Relaxed crystal structures

CaTa2O4 (Pmm2), relaxed in r2SCAN:
{"group": "Pmm2", "cell": {"a": 5.811, "b": 5.992, "c": 5.027}, "sites": [["Ca", "1a", 0, 0, 0.03], ["Ca", "1c", 0.5, 0, 0.6442], ["Ta", "1b", 0, 0.5, 0.0003], ["Ta", "1d", 0.5, 0.5, 0.0051], ["Ta", "2f", 0.249, 0.5, 0.4999], ["O", "2g", 0, 0.2837, 0.3318], ["O", "2h", 0.5, 0.2824, 0.3366], ["O", "4i", 0.2496, 0.2752, 0.8356]]}

CaTa2O4 (P-6m2), relaxed in r2SCAN:
{"group": "P-6m2", "cell": {"a": 5.821, "c": 5.973}, "sites": [["Ca", "1c", "1/3", "2/3", 0], ["Ca", "1e", "2/3", "1/3", 0], ["Ta", "1d", "1/3", "2/3", 0.5], ["Ta", "3k", 0.8362, 0.1638, 0.5], ["O", "2g", 0, 0, 0.2871], ["O", "6n", 0.499, 0.501, 0.2755]]}

CaTa2O4 (Pmm2), relaxed in r2SCAN:
{"group": "Pmm2", "cell": {"a": 2.973, "b": 5.869, "c": 4.983}, "sites": [["Ca", "1a", 0, 0, 0.655], ["Ta", "1b", 0, 0.5, -0.0092], ["Ta", "1d", 0.5, 0.5, 0.4839], ["O", "2g", 0, 0.2798, 0.3241], ["O", "2h", 0.5, 0.273, 0.8178]]}

Ca8Ta16O31 (Pm), relaxed in r2SCAN:
{"group": "Pm", "cell": {"a": 10.062, "b": 5.81, "c": 11.939, "beta": 89.97}, "sites": [["Ca", "1a", 0.09, 0, 0.008], ["Ca", "1a", 0.589, 0, 0.0079], ["Ca", "1b", 0.3983, 0.5, 1.0002], ["Ca", "1b", 0.8966, 0.5, 0.9995], ["Ca", "1a", 0.3962, 0, 0.5082], ["Ca", "1a", 0.8975, 0, 0.5084], ["Ca", "1b", 0.0894, 0.5, 0.5001], ["Ca", "1b", 0.5896, 0.5, 0.4999], ["Ta", "1a", 0.073, 0, 0.7502], ["Ta", "1a", 0.5719, 0, 0.7506], ["Ta", "1b", 0.4141, 0.5, 0.2573], ["Ta", "1b", 0.9141, 0.5, 0.257], ["Ta", "1a", 0.4142, 0, 0.2504], ["Ta", "1a", 0.9141, 0, 0.2503], ["Ta", "1b", 0.0731, 0.5, 0.7589], ["Ta", "1b", 0.5723, 0.5, 0.7571], ["Ta", "2c", 0.1658, 0.25, 0.2535], ["Ta", "2c", 0.6658, 0.25, 0.2539], ["Ta", "2c", 0.3204, 0.2491, 0.7543], ["Ta", "2c", 0.8207, 0.25, 0.7543], ["O", "1a", 0.7355, 0, 0.8611], ["O", "1b", 0.2506, 0.5, 0.1465], ["O", "1b", 0.7504, 0.5, 0.1468], ["O", "1a", 0.2502, 0, 0.3605], ["O", "1a", 0.7506, 0, 0.3611], ["O", "1b", 0.2354, 0.5, 0.6474], ["O", "1b", 0.7364, 0.5, 0.647], ["O", "1a", 0.2385, 0, 0.6424], ["O", "1a", 0.7394, 0, 0.6439], ["O", "1b", 0.2472, 0.5, 0.364], ["O", "1b", 0.7475, 0.5, 0.3642], ["O", "1a", 0.2477, 0, 0.1426], ["O", "1a", 0.7472, 0, 0.1435], ["O", "1b", 0.2403, 0.5, 0.865], ["O", "1b", 0.7386, 0.5, 0.8645], ["O", "2c", -0.0024, 0.2542, 0.1408], ["O", "2c", 0.4976, 0.2546, 0.1414], ["O", "2c", 0.4885, 0.2454, 0.8663], ["O", "2c", 0.9893, 0.2437, 0.8672], ["O", "2c", 0.489, 0.2537, 0.6411], ["O", "2c", 0.9896, 0.256, 0.6418], ["O", "2c", -0.0025, 0.2455, 0.3662], ["O", "2c", 0.4973, 0.2456, 0.3664]]}

CaTa2O4 (Pmm2), relaxed in r2SCAN:
{"group": "Pmm2", "cell": {"a": 2.959, "b": 6.019, "c": 4.961}, "sites": [["Ca", "1a", 0, 0, 0], ["Ta", "1b", 0, 0.5, 0.0025], ["Ta", "1d", 0.5, 0.5, 0.4983], ["O", "2g", 0, 0.2834, 0.3295], ["O", "2h", 0.5, 0.2767, 0.8422]]}

TaO2 (I41/a), relaxed in r2SCAN:
{"group": "I4_1/a", "origin": 2, "cell": {"a": 13.751, "c": 5.944}, "sites": [["Ta", "16f", 0.1153, 0.1244, 0.4746], ["Ta", "16f", 0.1333, 0.1248, 0.0262], ["O", "16f", 0.9878, 0.1258, 0.99], ["O", "16f", 0.9736, 0.1244, 0.503], ["O", "16f", 0.2747, 0.1251, -0.0011], ["O", "16f", 0.262, 0.125, 0.5072]]}

Ca8Ta16O31 (Cm), relaxed in r2SCAN:
{"group": "Cm", "cell": {"a": 10.063, "b": 11.625, "c": 11.935, "beta": 90}, "sites": [["Ca", "2a", 0.097, 0, 0.0042], ["Ca", "2a", 0.5962, 0, 0.0041], ["Ca", "4b", 0.4037, 0.2497, 0.996], ["Ca", "2a", 0.4049, 0, 0.5046], ["Ca", "2a", 0.903, 0, 0.5043], ["Ca", "4b", 0.0968, 0.2486, 0.4966], ["Ta", "2a", 0.0799, 0, 0.7464], ["Ta", "2a", 0.5783, 0, 0.7459], ["Ta", "4b", 0.4207, 0.25, 0.254], ["Ta", "2a", 0.4208, 0, 0.2474], ["Ta", "2a", 0.9207, 0, 0.2468], ["Ta", "4b", 0.0794, 0.2493, 0.7533], ["Ta", "4b", 0.1724, 0.125, 0.2507], ["Ta", "4b", 0.6724, 0.125, 0.2505], ["Ta", "4b", 0.3274, 0.1249, 0.75], ["Ta", "4b", 0.8273, 0.1248, 0.7504], ["O", "2a", 0.7422, 0, 0.8569], ["O", "2a", 0.2434, 0, 0.858], ["O", "4b", 0.2571, 0.2499, 0.1434], ["O", "2a", 0.257, 0, 0.3586], ["O", "2a", 0.7569, 0, 0.3574], ["O", "4b", 0.2437, 0.2498, 0.6433], ["O", "2a", 0.7454, 0, 0.6396], ["O", "4b", 0.2541, 0.2501, 0.3608], ["O", "2a", 0.2541, 0, 0.1405], ["O", "2a", 0.7539, 0, 0.14], ["O", "4b", 0.2452, 0.25, 0.8609], ["O", "4b", 0.0041, 0.1273, 0.1379], ["O", "4b", 0.504, 0.1272, 0.138], ["O", "4b", 0.4959, 0.1222, 0.8623], ["O", "4b", 0.9965, 0.1227, 0.8629], ["O", "4b", 0.4952, 0.1284, 0.6372], ["O", "4b", 0.9958, 0.1265, 0.6378], ["O", "4b", 0.0039, 0.1226, 0.3629], ["O", "4b", 0.5043, 0.1227, 0.3635]]}
